Relaxed structures from a DFT study of these cases:
- bulk wurtzite AlN; stress-free
- bulk rock-salt TaC; stress-free
- a shorted capacitor of wurtzite AlN (0001) between C-ended TaC(111) electrodes; 8 cation planes thick, rock-salt TaC strained to fit the film, abrupt single-domain model

They can include metastable forms, forms that only their symmetry keeps from distorting, and reference structures, such as a clean host or a free molecule. Many lattices were held, and may come from another functional. Learned potentials proposed many of the starting structures, and made any amorphous part.

A periodic stack of film and electrode (8 Al, 4 C, 8 N and 3 Ta atoms), relaxed in r2SCAN+rVV10 with its third lattice vector free:
23
Lattice="3.1007 0 0 -1.5503 2.6853 0 0.0588 1.833 29.1534" pbc="T T T"
N 1.526 2.73 1.872
Al 1.526 0.94 2.49
N 1.526 0.941 4.371
Al 1.526 2.731 4.98
N 1.53 2.731 6.861
Al 1.53 0.941 7.471
N 1.532 0.94 9.353
Al 1.533 2.73 9.963
N 1.534 2.73 11.845
Al 1.534 0.94 12.454
N 1.537 0.939 14.335
Al 1.538 2.729 14.944
N 1.538 2.728 16.825
Al -0.012 3.623 17.435
C -0.006 3.633 19.427
Ta -0.011 1.837 20.472
C 1.549 2.741 21.899
Ta -0.037 3.619 23.187
C 0.004 1.847 24.498
Ta 1.612 2.774 25.769
C -0.115 3.572 27.107
N 0.046 3.67 28.569
Al 0.044 1.879 29.134
